Relaxed structures from a DFT study of HCl adsorbed on bare monoclinic HfO2(-111)

They can include metastable forms and reference structures, such as a clean host or a free molecule. Learned potentials proposed many of the starting structures, and made any amorphous part.

A slab (ClHHf36O72), relaxed in r2SCAN+rVV10 with the first 36 atoms held:
110
Lattice="11.8704 0 0 -4.9449 11.0328 0 0 0 26" pbc="T T F"
O 7.925 3.174 5
O 2.319 6.852 5
O -3.286 10.529 5
O 10.59 0.415 5.448
O 4.985 4.093 5.448
O -0.62 7.771 5.448
O 4.385 0.5 5.553
O -1.22 4.177 5.553
O 5.045 7.855 5.553
O 8.164 0.628 5.949
Hf 9.442 2.306 5.904
O 2.559 4.306 5.949
Hf 3.837 5.984 5.904
O -3.046 7.983 5.949
Hf -1.768 9.662 5.904
O 1.771 1.988 6.135
O 8.036 5.665 6.135
O 2.431 9.343 6.135
Hf 3.791 2.556 6.16
Hf -1.815 6.234 6.16
Hf 4.451 9.911 6.16
Hf 6.25 0.095 6.445
Hf 0.579 0.316 6.425
Hf 0.645 3.773 6.445
Hf 6.844 3.994 6.425
Hf 6.91 7.45 6.445
Hf 1.239 7.671 6.425
O 5.826 2.099 6.943
O 0.221 5.776 6.943
O 6.486 9.454 6.943
O -0.571 2.208 7.154
O 5.695 5.886 7.154
O 0.089 9.564 7.154
O 8.513 3.061 7.492
O 2.908 6.738 7.492
O -2.697 10.416 7.492
O 3.737 2.895 8.129
O -1.872 6.58 8.134
O 4.402 10.267 8.121
O 6.635 0.187 8.495
O 1.035 3.854 8.498
O 7.304 7.533 8.497
O 0.228 0.27 8.735
O 6.495 3.946 8.727
O 0.886 7.625 8.736
Hf 5.484 2.021 9.031
Hf -0.123 5.71 9.026
Hf 6.163 9.375 9.038
O 4.209 0.43 9.196
O -1.392 4.106 9.181
O 4.875 7.784 9.164
Hf -0.29 2.244 9.281
Hf 5.983 5.926 9.271
Hf 0.374 9.608 9.289
Hf 8.536 3.549 9.488
Hf 2.937 7.229 9.497
Hf -2.679 10.858 9.495
O 9.655 1.675 9.607
O 4.043 5.354 9.576
O -1.556 9.024 9.581
Hf 8.37 0.077 9.727
Hf 2.775 3.776 9.728
Hf -2.851 7.453 9.772
O 2.419 9.203 10.042
O 1.778 1.825 10.052
O 8.028 5.52 10.054
O 7.225 1.933 10.276
O 1.619 5.602 10.271
O -3.98 9.279 10.281
O 4.525 2.895 10.632
O -1.096 6.547 10.642
O 5.117 10.181 10.609
O -0.199 2.807 11.292
O 6.01 6.439 11.271
O 0.429 10.132 11.295
O 8.87 3.573 11.602
O 3.241 7.248 11.604
O -2.36 10.94 11.63
O 8.056 0.028 11.834
O 2.432 3.677 11.815
O -3.192 7.387 11.864
Hf 1.519 1.713 12.213
O 0.141 0.204 12.287
Hf 7.613 2.011 12.327
Hf 7.671 5.511 12.348
Hf 2.022 5.675 12.323
Hf 2.078 9.147 12.345
Hf -3.566 9.403 12.464
Hf 4.496 3.254 12.596
O 6.513 3.817 12.582
Hf -1.104 6.897 12.6
O 0.914 7.449 12.613
Hf 5.135 10.592 12.558
Hf -1.256 3.51 12.799
O 6.356 8.88 12.818
O 5.734 1.499 12.884
O 0.132 5.101 12.892
Hf 5.075 7.195 12.858
Hf -0.519 10.816 12.925
O -1.542 8.872 13.039
O 9.51 1.656 13.232
O 3.885 5.284 13.207
O 3.31 1.731 13.261
O -2.326 5.341 13.301
O 3.932 9.043 13.308
O 0.352 2.536 13.844
O 6.59 6.312 13.768
O 1.028 9.96 13.788
H 0.273 1.886 14.552
Cl -3.255 10.519 14.725

A slab (ClHHf36O72), relaxed in r2SCAN+rVV10 with the first 36 atoms held:
110
Lattice="11.8704 0 0 -4.9449 11.0328 0 0 0 26" pbc="T T F"
O 7.925 3.174 5
O 2.319 6.852 5
O -3.286 10.529 5
O 10.59 0.415 5.448
O 4.985 4.093 5.448
O -0.62 7.771 5.448
O 4.385 0.5 5.553
O -1.22 4.177 5.553
O 5.045 7.855 5.553
O 8.164 0.628 5.949
Hf 9.442 2.306 5.904
O 2.559 4.306 5.949
Hf 3.837 5.984 5.904
O -3.046 7.983 5.949
Hf -1.768 9.662 5.904
O 1.771 1.988 6.135
O 8.036 5.665 6.135
O 2.431 9.343 6.135
Hf 3.791 2.556 6.16
Hf -1.815 6.234 6.16
Hf 4.451 9.911 6.16
Hf 6.25 0.095 6.445
Hf 0.579 0.316 6.425
Hf 0.645 3.773 6.445
Hf 6.844 3.994 6.425
Hf 6.91 7.45 6.445
Hf 1.239 7.671 6.425
O 5.826 2.099 6.943
O 0.221 5.776 6.943
O 6.486 9.454 6.943
O -0.571 2.208 7.154
O 5.695 5.886 7.154
O 0.089 9.564 7.154
O 8.513 3.061 7.492
O 2.908 6.738 7.492
O -2.697 10.416 7.492
O 3.736 2.885 8.134
O -1.874 6.579 8.134
O 4.391 10.239 8.123
O 6.631 0.186 8.492
O 1.034 3.854 8.5
O 7.295 7.515 8.5
O 0.227 0.268 8.732
O 6.501 3.946 8.73
O 0.885 7.617 8.731
Hf 5.479 2.017 9.035
Hf -0.128 5.707 9.032
Hf 6.165 9.377 9.043
O 4.209 0.432 9.217
O -1.389 4.109 9.191
O 4.889 7.778 9.247
Hf -0.281 2.238 9.276
Hf 5.972 5.911 9.279
Hf 0.381 9.601 9.271
Hf 8.546 3.527 9.475
O 4.025 5.344 9.543
Hf 2.928 7.211 9.486
Hf -2.685 10.868 9.524
O 9.64 1.684 9.564
O -1.548 9.026 9.581
Hf 8.371 0.081 9.729
Hf 2.767 3.75 9.745
Hf -2.842 7.469 9.762
O 2.431 9.189 10.033
O 1.769 1.825 10.059
O 8.04 5.514 10.065
O 7.223 1.926 10.279
O 1.614 5.596 10.282
O -3.977 9.271 10.26
O 4.54 2.91 10.649
O -1.099 6.56 10.644
O 5.162 10.285 10.596
O -0.253 2.727 11.284
O 5.974 6.229 11.327
O 0.443 10.126 11.264
O 8.818 3.588 11.605
O 3.247 7.229 11.599
O -2.413 10.9 11.671
O 8.048 0.005 11.828
O 2.437 3.673 11.835
O -3.205 7.347 11.861
Hf 7.764 5.388 12.239
Hf 1.419 1.753 12.341
Hf 7.616 2.006 12.334
Hf 2.004 5.662 12.334
Hf 2.063 9.155 12.344
O 6.259 8.749 12.515
Hf -3.599 9.338 12.495
O 0.176 0.101 12.581
Hf 4.482 3.225 12.622
Hf -1.115 6.904 12.608
O 0.912 7.46 12.588
Hf 5.128 10.553 12.569
O 6.52 3.818 12.729
O 5.712 1.489 12.822
Hf 4.993 7.177 12.785
Hf -1.164 3.449 12.893
O 0.114 5.145 12.877
Hf -0.522 10.822 12.855
O -1.546 8.905 13.054
O 9.476 1.624 13.208
O 3.878 5.291 13.237
O 3.289 1.688 13.306
O -2.339 5.345 13.32
O 3.923 9.014 13.323
O 0.344 2.576 13.776
O 1.014 9.974 13.766
O 6.645 6.348 13.852
H 7.134 6.983 14.405
Cl -3.872 9.103 14.948

A slab (ClHHf36O72), relaxed in r2SCAN+rVV10 with the first 36 atoms held:
110
Lattice="11.8704 0 0 -4.9449 11.0328 0 0 0 26" pbc="T T F"
O 7.925 3.174 5
O 2.319 6.852 5
O -3.286 10.529 5
O 10.59 0.415 5.448
O 4.985 4.093 5.448
O -0.62 7.771 5.448
O 4.385 0.5 5.553
O -1.22 4.177 5.553
O 5.045 7.855 5.553
O 8.164 0.628 5.949
Hf 9.442 2.306 5.904
O 2.559 4.306 5.949
Hf 3.837 5.984 5.904
O -3.046 7.983 5.949
Hf -1.768 9.662 5.904
O 1.771 1.988 6.135
O 8.036 5.665 6.135
O 2.431 9.343 6.135
Hf 3.791 2.556 6.16
Hf -1.815 6.234 6.16
Hf 4.451 9.911 6.16
Hf 6.25 0.095 6.445
Hf 0.579 0.316 6.425
Hf 0.645 3.773 6.445
Hf 6.844 3.994 6.425
Hf 6.91 7.45 6.445
Hf 1.239 7.671 6.425
O 5.826 2.099 6.943
O 0.221 5.776 6.943
O 6.486 9.454 6.943
O -0.571 2.208 7.154
O 5.695 5.886 7.154
O 0.089 9.564 7.154
O 8.513 3.061 7.492
O 2.908 6.738 7.492
O -2.697 10.416 7.492
O 3.731 2.902 8.134
O -1.874 6.562 8.123
O 4.396 10.241 8.134
O 6.639 0.177 8.5
O 1.03 3.838 8.5
O 7.292 7.542 8.492
O 0.236 0.268 8.73
O 6.49 3.94 8.731
O 0.888 7.623 8.731
Hf 5.477 2.03 9.032
Hf -0.1 5.699 9.043
Hf 6.14 9.373 9.035
O 4.216 0.432 9.19
O -1.377 4.101 9.246
O 4.869 7.787 9.216
Hf -0.294 2.234 9.279
Hf 5.986 5.924 9.272
Hf 0.38 9.594 9.276
O 9.63 1.667 9.543
Hf 8.533 3.534 9.485
Hf 2.92 7.191 9.524
Hf -2.664 10.883 9.475
O 4.057 5.349 9.582
O -1.57 9.04 9.565
Hf 8.372 0.073 9.745
Hf -2.839 7.436 9.729
Hf 2.763 3.792 9.762
O 8.036 5.511 10.032
O 1.775 1.837 10.065
O 2.429 9.181 10.059
O 7.219 1.918 10.282
O 1.628 5.594 10.26
O -3.987 9.281 10.279
O 4.506 2.882 10.644
O -1.104 6.607 10.595
O 5.2 10.266 10.649
O -0.291 2.553 11.327
O 6.049 6.451 11.264
O 0.408 10.086 11.284
O 8.853 3.553 11.599
O -2.392 10.944 11.604
O 3.193 7.223 11.671
O -3.162 7.362 11.828
O 3.098 11.029 11.835
O 2.401 3.671 11.861
Hf 1.499 1.712 12.238
Hf 7.609 1.985 12.334
Hf 7.669 5.478 12.343
Hf 2.08 9.109 12.34
Hf -3.594 9.363 12.334
O -0.005 5.073 12.516
Hf 2.006 5.662 12.495
Hf 4.49 3.228 12.608
O 6.517 3.784 12.585
Hf -1.137 6.877 12.569
O 0.836 7.458 12.576
Hf 5.143 10.581 12.622
O 0.255 0.142 12.728
Hf -1.272 3.5 12.785
O 6.373 8.846 12.823
O 5.72 1.469 12.879
Hf 5.083 7.145 12.855
Hf -0.503 10.806 12.892
O 4.059 5.229 13.054
O 9.484 1.614 13.236
O -1.733 8.98 13.207
O 3.267 1.669 13.32
O -2.342 5.337 13.322
O 3.95 9.044 13.306
O 6.62 6.297 13.766
O 1.004 9.931 13.775
O 0.379 2.671 13.852
H 0.868 3.306 14.406
Cl 1.732 5.435 14.948

A slab (ClHHf36O72), relaxed in r2SCAN+rVV10 with the first 36 atoms held:
110
Lattice="11.8704 0 0 -4.9449 11.0328 0 0 0 26" pbc="T T F"
O 7.925 3.174 5
O 2.319 6.852 5
O -3.286 10.529 5
O 10.59 0.415 5.448
O 4.985 4.093 5.448
O -0.62 7.771 5.448
O 4.385 0.5 5.553
O -1.22 4.177 5.553
O 5.045 7.855 5.553
O 8.164 0.628 5.949
Hf 9.442 2.306 5.904
O 2.559 4.306 5.949
Hf 3.837 5.984 5.904
O -3.046 7.983 5.949
Hf -1.768 9.662 5.904
O 1.771 1.988 6.135
O 8.036 5.665 6.135
O 2.431 9.343 6.135
Hf 3.791 2.556 6.16
Hf -1.815 6.234 6.16
Hf 4.451 9.911 6.16
Hf 6.25 0.095 6.445
Hf 0.579 0.316 6.425
Hf 0.645 3.773 6.445
Hf 6.844 3.994 6.425
Hf 6.91 7.45 6.445
Hf 1.239 7.671 6.425
O 5.826 2.099 6.943
O 0.221 5.776 6.943
O 6.486 9.454 6.943
O -0.571 2.208 7.154
O 5.695 5.886 7.154
O 0.089 9.564 7.154
O 8.513 3.061 7.492
O 2.908 6.738 7.492
O -2.697 10.416 7.492
O 3.742 2.913 8.141
O -1.862 6.578 8.128
O 4.4 10.264 8.126
O 6.634 0.19 8.498
O 1.048 3.857 8.503
O 7.297 7.535 8.49
O 0.23 0.269 8.737
O 6.492 3.945 8.733
O 0.885 7.621 8.737
Hf -0.107 5.695 9.029
Hf 6.143 9.378 9.027
Hf 5.466 2.043 9.068
O 4.201 0.43 9.16
O -1.39 4.111 9.163
O 4.865 7.794 9.164
Hf -0.276 2.252 9.273
Hf 5.976 5.921 9.272
Hf 0.371 9.61 9.265
Hf 8.546 3.55 9.485
Hf 2.932 7.229 9.496
Hf -2.671 10.894 9.493
O 9.655 1.677 9.592
O 4.044 5.361 9.603
O -1.56 9.023 9.598
Hf 8.371 0.085 9.727
Hf -2.838 7.427 9.732
Hf 2.81 3.741 9.789
O 8.025 5.52 10.037
O 2.407 9.215 10.036
O 1.774 1.839 10.06
O 7.237 1.924 10.276
O 1.622 5.596 10.28
O -4.004 9.258 10.267
O -1.106 6.529 10.641
O 5.163 10.224 10.643
O 4.52 2.849 10.701
O -0.224 2.782 11.268
O 6.02 6.473 11.26
O 0.419 10.196 11.27
O 8.882 3.588 11.603
O 3.212 7.301 11.603
O -2.407 10.882 11.591
O 8.04 0.036 11.83
O -3.175 7.366 11.829
O 2.443 3.714 11.895
Hf 1.443 1.788 12.32
Hf 7.699 2.048 12.292
Hf 7.664 5.473 12.327
Hf 1.986 5.733 12.311
Hf 2.073 9.174 12.333
Hf -3.632 9.358 12.309
O 6.479 3.78 12.457
O 0.845 7.509 12.532
O 0.213 0.135 12.578
Hf -1.156 6.898 12.604
Hf 5.128 10.598 12.607
Hf 4.438 3.366 12.816
Hf -1.143 3.497 12.874
O 0.1 5.193 12.886
Hf 5.07 7.185 12.857
O 6.353 8.862 12.876
Hf -0.603 10.742 12.866
O 5.859 1.434 13.162
O 3.337 1.609 13.193
O 9.512 1.631 13.202
O 3.849 5.389 13.19
O -1.748 8.974 13.22
O -2.344 5.366 13.313
O 3.92 9.071 13.318
O 6.575 6.27 13.742
O 0.368 2.602 13.755
O 0.946 9.903 13.765
H 5.788 1.641 14.122
Cl 4.952 3.289 15.237

A slab (ClHHf36O72), relaxed in r2SCAN+rVV10 with the first 36 atoms held:
110
Lattice="11.8704 0 0 -4.9449 11.0328 0 0 0 26" pbc="T T F"
O 7.925 3.174 5
O 2.319 6.852 5
O -3.286 10.529 5
O 10.59 0.415 5.448
O 4.985 4.093 5.448
O -0.62 7.771 5.448
O 4.385 0.5 5.553
O -1.22 4.177 5.553
O 5.045 7.855 5.553
O 8.164 0.628 5.949
Hf 9.442 2.306 5.904
O 2.559 4.306 5.949
Hf 3.837 5.984 5.904
O -3.046 7.983 5.949
Hf -1.768 9.662 5.904
O 1.771 1.988 6.135
O 8.036 5.665 6.135
O 2.431 9.343 6.135
Hf 3.791 2.556 6.16
Hf -1.815 6.234 6.16
Hf 4.451 9.911 6.16
Hf 6.25 0.095 6.445
Hf 0.579 0.316 6.425
Hf 0.645 3.773 6.445
Hf 6.844 3.994 6.425
Hf 6.91 7.45 6.445
Hf 1.239 7.671 6.425
O 5.826 2.099 6.943
O 0.221 5.776 6.943
O 6.486 9.454 6.943
O -0.571 2.208 7.154
O 5.695 5.886 7.154
O 0.089 9.564 7.154
O 8.513 3.061 7.492
O 2.908 6.738 7.492
O -2.697 10.416 7.492
O 3.734 2.907 8.133
O -1.868 6.587 8.118
O 4.401 10.253 8.129
O 6.645 0.174 8.496
O 1.037 3.857 8.498
O 7.289 7.54 8.492
O 0.237 0.279 8.73
O 6.489 3.945 8.73
O 0.888 7.618 8.738
Hf 5.488 2.02 9.014
Hf -0.109 5.7 9.038
Hf 6.144 9.381 9.026
O 4.217 0.427 9.158
O -1.394 4.106 9.162
O 4.869 7.789 9.211
Hf -0.288 2.249 9.271
Hf 5.977 5.926 9.276
Hf 0.381 9.588 9.282
Hf 8.54 3.551 9.492
Hf 2.924 7.19 9.524
Hf -2.662 10.914 9.491
O 9.645 1.676 9.588
O 4.051 5.343 9.589
O -1.554 9.028 9.607
Hf 8.372 0.08 9.735
Hf -2.844 7.436 9.719
Hf 2.754 3.781 9.766
O 8.009 5.523 10.046
O 1.767 1.86 10.071
O 2.45 9.172 10.062
O 7.223 1.929 10.269
O 1.611 5.596 10.286
O -3.983 9.292 10.259
O 4.509 2.845 10.628
O -1.169 6.498 10.609
O 5.195 10.262 10.632
O -0.246 2.773 11.276
O 6.015 6.443 11.291
O 0.455 10.169 11.26
O 8.845 3.582 11.603
O -2.353 10.936 11.594
O 3.284 7.175 11.689
O 8.049 0.023 11.82
O -3.186 7.386 11.823
O 2.486 3.759 11.883
O 0.789 7.53 12.239
Hf 1.422 1.833 12.346
Hf 7.648 2.013 12.312
Hf 2.088 9.131 12.347
Hf -3.567 9.4 12.297
Hf 7.663 5.482 12.351
Hf 1.956 5.746 12.47
O 0.255 0.16 12.62
Hf 4.534 3.107 12.577
O 6.513 3.78 12.625
Hf -1.169 6.936 12.558
Hf 5.146 10.65 12.588
O 0.054 5.214 12.82
O 6.397 8.886 12.823
O 5.749 1.443 12.867
Hf -1.192 3.518 12.861
Hf 5.135 7.291 12.866
Hf -0.514 10.801 12.858
O 9.503 1.633 13.213
O -1.721 8.975 13.2
O 3.291 1.647 13.315
O 4.066 5.096 13.338
O -2.36 5.379 13.313
O 3.984 9.127 13.274
O 0.345 2.664 13.762
O 6.582 6.317 13.784
O 0.981 9.893 13.763
H 4.056 5.214 14.299
Cl 2.314 6.785 14.746

A slab (ClHHf36O72), relaxed in r2SCAN+rVV10 with the first 36 atoms held:
110
Lattice="11.8704 0 0 -4.9449 11.0328 0 0 0 26" pbc="T T F"
O 7.925 3.174 5
O 2.319 6.852 5
O -3.286 10.529 5
O 10.59 0.415 5.448
O 4.985 4.093 5.448
O -0.62 7.771 5.448
O 4.385 0.5 5.553
O -1.22 4.177 5.553
O 5.045 7.855 5.553
O 8.164 0.628 5.949
Hf 9.442 2.306 5.904
O 2.559 4.306 5.949
Hf 3.837 5.984 5.904
O -3.046 7.983 5.949
Hf -1.768 9.662 5.904
O 1.771 1.988 6.135
O 8.036 5.665 6.135
O 2.431 9.343 6.135
Hf 3.791 2.556 6.16
Hf -1.815 6.234 6.16
Hf 4.451 9.911 6.16
Hf 6.25 0.095 6.445
Hf 0.579 0.316 6.425
Hf 0.645 3.773 6.445
Hf 6.844 3.994 6.425
Hf 6.91 7.45 6.445
Hf 1.239 7.671 6.425
O 5.826 2.099 6.943
O 0.221 5.776 6.943
O 6.486 9.454 6.943
O -0.571 2.208 7.154
O 5.695 5.886 7.154
O 0.089 9.564 7.154
O 8.513 3.061 7.492
O 2.908 6.738 7.492
O -2.697 10.416 7.492
O 3.737 2.892 8.128
O -1.87 6.588 8.132
O 4.403 10.26 8.121
O 6.634 0.181 8.493
O 1.028 3.863 8.49
O 7.306 7.542 8.504
O 0.218 0.26 8.731
O 6.496 3.944 8.733
O 0.885 7.617 8.734
Hf 5.486 2.019 9.027
Hf -0.126 5.705 9.022
Hf 6.164 9.379 9.043
O 4.216 0.431 9.208
O -1.4 4.107 9.172
O 4.877 7.779 9.161
Hf -0.294 2.239 9.261
Hf 5.984 5.924 9.271
Hf 0.373 9.597 9.28
Hf 8.537 3.545 9.501
Hf 2.945 7.215 9.491
Hf -2.677 10.887 9.517
O 9.647 1.667 9.602
O 4.045 5.345 9.582
O -1.556 9.035 9.595
Hf 8.369 0.072 9.724
Hf 2.762 3.756 9.728
Hf -2.846 7.46 9.77
O 1.747 1.842 10.019
O 2.424 9.187 10.033
O 8.037 5.522 10.051
O 7.212 1.919 10.278
O 1.62 5.59 10.273
O -3.965 9.3 10.293
O 4.524 2.896 10.633
O -1.098 6.545 10.631
O 5.103 10.165 10.618
O -0.243 2.802 11.262
O 6.024 6.443 11.269
O 0.434 10.074 11.297
O 8.814 3.56 11.621
O 3.254 7.244 11.606
O -2.328 11.029 11.686
O 8.023 0.01 11.823
O 2.452 3.655 11.819
O -3.194 7.386 11.861
O 0.123 0.168 12.244
Hf 1.335 1.784 12.286
Hf 7.583 1.999 12.323
Hf 7.705 5.502 12.337
Hf 2.027 5.67 12.315
Hf 2.117 9.108 12.314
Hf -3.556 9.423 12.449
Hf 4.519 3.306 12.578
O 6.485 3.822 12.594
Hf -1.096 6.871 12.588
O 0.928 7.44 12.607
Hf 5.116 10.601 12.572
O 5.621 1.5 12.847
Hf -1.21 3.481 12.866
O 0.137 5.12 12.864
Hf 5.114 7.199 12.862
O 6.383 8.885 12.859
Hf -0.49 10.712 12.927
O -1.524 8.849 13.01
O 9.451 1.609 13.209
O 3.905 5.28 13.202
O -2.319 5.342 13.315
O 3.948 9.034 13.307
O 3.211 1.879 13.565
O 0.287 2.541 13.757
O 6.609 6.293 13.764
O 1.067 9.926 13.783
H 2.907 1.852 14.481
Cl -3.117 10.518 14.718

A slab (ClHHf36O72), relaxed in r2SCAN+rVV10 with the first 36 atoms held:
110
Lattice="11.8704 0 0 -4.9449 11.0328 0 0 0 26" pbc="T T F"
O 7.925 3.174 5
O 2.319 6.852 5
O -3.286 10.529 5
O 10.59 0.415 5.448
O 4.985 4.093 5.448
O -0.62 7.771 5.448
O 4.385 0.5 5.553
O -1.22 4.177 5.553
O 5.045 7.855 5.553
O 8.164 0.628 5.949
Hf 9.442 2.306 5.904
O 2.559 4.306 5.949
Hf 3.837 5.984 5.904
O -3.046 7.983 5.949
Hf -1.768 9.662 5.904
O 1.771 1.988 6.135
O 8.036 5.665 6.135
O 2.431 9.343 6.135
Hf 3.791 2.556 6.16
Hf -1.815 6.234 6.16
Hf 4.451 9.911 6.16
Hf 6.25 0.095 6.445
Hf 0.579 0.316 6.425
Hf 0.645 3.773 6.445
Hf 6.844 3.994 6.425
Hf 6.91 7.45 6.445
Hf 1.239 7.671 6.425
O 5.826 2.099 6.943
O 0.221 5.776 6.943
O 6.486 9.454 6.943
O -0.571 2.208 7.154
O 5.695 5.886 7.154
O 0.089 9.564 7.154
O 8.513 3.061 7.492
O 2.908 6.738 7.492
O -2.697 10.416 7.492
O 3.732 2.908 8.137
O -1.87 6.564 8.132
O 4.404 10.256 8.128
O 6.632 0.184 8.497
O 1.041 3.858 8.504
O 7.299 7.53 8.497
O 0.232 0.267 8.739
O 6.497 3.951 8.73
O 0.88 7.612 8.735
Hf -0.11 5.691 9.035
Hf 6.149 9.38 9.032
Hf 5.46 2.044 9.064
O 4.208 0.428 9.19
O -1.39 4.107 9.187
O 4.87 7.792 9.184
Hf -0.271 2.25 9.277
Hf 5.966 5.921 9.273
Hf 0.376 9.603 9.265
Hf 8.547 3.519 9.476
Hf 2.923 7.222 9.483
Hf -2.672 10.895 9.504
O 9.656 1.67 9.578
O 4.039 5.368 9.591
O -1.57 9.023 9.567
Hf 8.369 0.079 9.731
Hf -2.828 7.445 9.732
Hf 2.807 3.74 9.8
O 2.416 9.204 10.015
O 1.765 1.841 10.068
O 8.029 5.506 10.051
O 7.239 1.922 10.26
O 1.619 5.59 10.294
O -3.996 9.263 10.279
O -1.098 6.551 10.65
O 4.507 2.883 10.667
O 5.173 10.225 10.65
O -0.248 2.75 11.282
O 6.034 6.45 11.289
O 0.386 10.071 11.271
O 8.845 3.589 11.605
O 3.211 7.294 11.588
O -2.395 10.898 11.609
O 8.025 0.008 11.817
O -3.192 7.345 11.829
O 2.453 3.691 11.919
Hf 7.743 5.396 12.211
Hf 1.421 1.776 12.349
Hf 7.588 2.009 12.31
Hf 1.981 5.704 12.337
Hf 2.041 9.168 12.33
Hf -3.614 9.346 12.333
O 6.49 3.82 12.472
O 0.208 0.103 12.611
Hf -1.152 6.906 12.62
O 0.862 7.484 12.603
Hf 5.123 10.59 12.613
O 5.694 1.46 12.762
Hf 4.468 3.221 12.823
Hf 4.969 7.196 12.791
Hf -1.175 3.464 12.883
O 0.08 5.165 12.885
O 6.362 8.795 12.892
Hf -0.546 10.838 12.866
O 9.475 1.6 13.193
O 3.842 5.441 13.21
O -1.748 8.939 13.218
O 3.249 1.608 13.319
O -2.368 5.357 13.313
O 3.918 9.045 13.296
O 0.324 2.578 13.775
O 6.532 6.182 13.841
O 0.979 9.965 13.764
H 6.235 5.46 14.429
Cl 5.133 3.488 15.191

A slab (ClHHf36O72), relaxed in r2SCAN+rVV10 with the first 36 atoms held:
110
Lattice="11.8704 0 0 -4.9449 11.0328 0 0 0 26" pbc="T T F"
O 7.925 3.174 5
O 2.319 6.852 5
O -3.286 10.529 5
O 10.59 0.415 5.448
O 4.985 4.093 5.448
O -0.62 7.771 5.448
O 4.385 0.5 5.553
O -1.22 4.177 5.553
O 5.045 7.855 5.553
O 8.164 0.628 5.949
Hf 9.442 2.306 5.904
O 2.559 4.306 5.949
Hf 3.837 5.984 5.904
O -3.046 7.983 5.949
Hf -1.768 9.662 5.904
O 1.771 1.988 6.135
O 8.036 5.665 6.135
O 2.431 9.343 6.135
Hf 3.791 2.556 6.16
Hf -1.815 6.234 6.16
Hf 4.451 9.911 6.16
Hf 6.25 0.095 6.445
Hf 0.579 0.316 6.425
Hf 0.645 3.773 6.445
Hf 6.844 3.994 6.425
Hf 6.91 7.45 6.445
Hf 1.239 7.671 6.425
O 5.826 2.099 6.943
O 0.221 5.776 6.943
O 6.486 9.454 6.943
O -0.571 2.208 7.154
O 5.695 5.886 7.154
O 0.089 9.564 7.154
O 8.513 3.061 7.492
O 2.908 6.738 7.492
O -2.697 10.416 7.492
O 3.741 2.898 8.129
O -1.871 6.585 8.133
O 4.397 10.264 8.119
O 6.629 0.185 8.492
O 1.04 3.851 8.496
O 7.302 7.534 8.498
O 0.228 0.263 8.738
O 6.502 3.956 8.729
O 0.884 7.622 8.73
Hf 5.484 2.026 9.026
Hf -0.117 5.698 9.014
Hf 6.157 9.378 9.038
O 4.209 0.434 9.211
O -1.388 4.105 9.158
O 4.872 7.783 9.162
Hf -0.279 2.233 9.282
Hf 5.977 5.927 9.272
Hf 0.372 9.604 9.276
Hf 8.549 3.559 9.49
Hf 2.935 7.229 9.492
Hf -2.682 10.868 9.524
O 9.656 1.672 9.607
O 4.04 5.354 9.588
O -1.554 9.02 9.589
Hf 8.366 0.081 9.719
Hf 2.767 3.757 9.735
Hf -2.851 7.459 9.767
O 2.404 9.201 10.046
O 1.79 1.817 10.063
O 8.032 5.537 10.071
O 7.227 1.938 10.259
O 1.619 5.607 10.269
O -3.995 9.274 10.286
O 4.535 2.908 10.632
O -1.096 6.523 10.628
O 5.096 10.176 10.609
O -0.205 2.814 11.26
O 6.02 6.451 11.277
O 0.41 10.123 11.291
O 8.858 3.581 11.594
O 3.24 7.26 11.603
O -2.32 10.852 11.69
O 8.024 0.032 11.823
O 2.444 3.701 11.82
O -3.119 7.436 11.882
O 0.13 0.175 12.24
Hf 1.428 1.776 12.347
Hf 7.644 2.046 12.297
Hf 7.687 5.511 12.346
Hf 2.043 5.691 12.313
Hf 2.058 9.16 12.351
Hf -3.649 9.424 12.47
Hf 4.486 3.296 12.588
O 6.52 3.837 12.619
Hf -1.071 6.785 12.577
O 0.908 7.458 12.624
Hf 5.097 10.614 12.559
O 5.737 1.532 12.824
O 6.319 8.893 12.822
Hf -1.174 3.446 12.858
O 0.145 5.121 12.868
Hf 5.073 7.196 12.861
Hf -0.47 10.97 12.866
O 9.489 1.62 13.2
O 3.898 5.312 13.214
O 3.324 1.773 13.275
O -2.314 5.324 13.315
O -1.541 8.771 13.34
O 3.905 9.057 13.313
O 0.321 2.538 13.763
O 6.611 6.342 13.762
O 0.976 9.995 13.784
H -1.555 8.89 14.301
Cl -3.287 10.462 14.748
